Relaxed structures from a DFT study of anatase TiO2 with 3 Ge for Ti in 8 formula units; one quasi-random cell, stress-free

They can include metastable forms, forms that only their symmetry keeps from distorting, and reference structures, such as a clean host or a free molecule. Many lattices were held, and may come from another functional. Learned potentials proposed many of the starting structures, and made any amorphous part.

A crystal, started in the anatase structure (Ge3Ti5O16), relaxed in PBEsol with the lattice free:
{"group": "P2", "cell": {"a": 5.291, "b": 5.29, "c": 9.488, "beta": 90.26}, "sites": [["Ge", "1b", 0, 0.4954, 0.5], ["Ge", "2e", 0.246, 0.2571, 0.2543], ["O", "2e", 0.0008, 0.5026, 0.2986], ["O", "2e", 0.0008, 0.0096, 0.7901], ["O", "2e", 0.2475, 0.2522, 0.4543], ["O", "2e", 0.2477, 0.7473, 0.5413], ["O", "2e", 0.2481, 0.7489, 0.9541], ["O", "2e", 0.2497, 0.2513, 0.0521], ["O", "2e", 0.4967, 0.4992, 0.2101], ["O", "2e", 0.4967, 0.006, 0.2933], ["Ti", "1a", 0, 0.0009, 0], ["Ti", "1c", 0.5, 0.499, 0], ["Ti", "1d", 0.5, 0.9929, 0.5], ["Ti", "2e", 0.2536, 0.7568, 0.7488]]}

A crystal, started in the anatase structure (Ge3Ti5O16), relaxed in r2SCAN+rVV10 with the lattice free:
{"group": "P2", "cell": {"a": 5.288, "b": 5.288, "c": 9.429, "beta": 90.22}, "sites": [["Ge", "1b", 0, 0.4962, 0.5], ["Ge", "2e", 0.2468, 0.2564, 0.2547], ["O", "2e", 0.0003, 0.0096, 0.2116], ["O", "2e", 0.0019, 0.5014, 0.2976], ["O", "2e", 0.2469, 0.2533, 0.4557], ["O", "2e", 0.2469, 0.747, 0.5397], ["O", "2e", 0.2484, 0.7495, 0.9548], ["O", "2e", 0.2494, 0.2518, 0.0517], ["O", "2e", 0.4961, 0.0064, 0.2921], ["O", "2e", 0.4967, 0.4982, 0.2117], ["Ti", "1a", 0, 0.002, 0], ["Ti", "1c", 0.5, 0.4989, 0], ["Ti", "1d", 0.5, 0.9946, 0.5], ["Ti", "2e", 0.2525, 0.7557, 0.7483]]}

A crystal, started in the anatase structure (Ge3Ti5O16), relaxed in LDA with the lattice free:
{"group": "P2", "cell": {"a": 5.248, "b": 5.247, "c": 9.412, "beta": 90.3}, "sites": [["Ge", "1b", 0, 0.4958, 0.5], ["Ge", "2e", 0.2462, 0.2571, 0.2544], ["O", "2e", 0.0007, 0.01, 0.7896], ["O", "2e", 0.0011, 0.5026, 0.2982], ["O", "2e", 0.2473, 0.2524, 0.4548], ["O", "2e", 0.2475, 0.7471, 0.541], ["O", "2e", 0.2479, 0.7485, 0.9543], ["O", "2e", 0.2498, 0.2509, 0.0519], ["O", "2e", 0.4964, 0.4991, 0.2106], ["O", "2e", 0.4964, 0.0065, 0.2929], ["Ti", "1a", 0, 0.0009, 0], ["Ti", "1c", 0.5, 0.4986, 0], ["Ti", "1d", 0.5, 0.9934, 0.5], ["Ti", "2e", 0.2534, 0.7566, 0.7488]]}
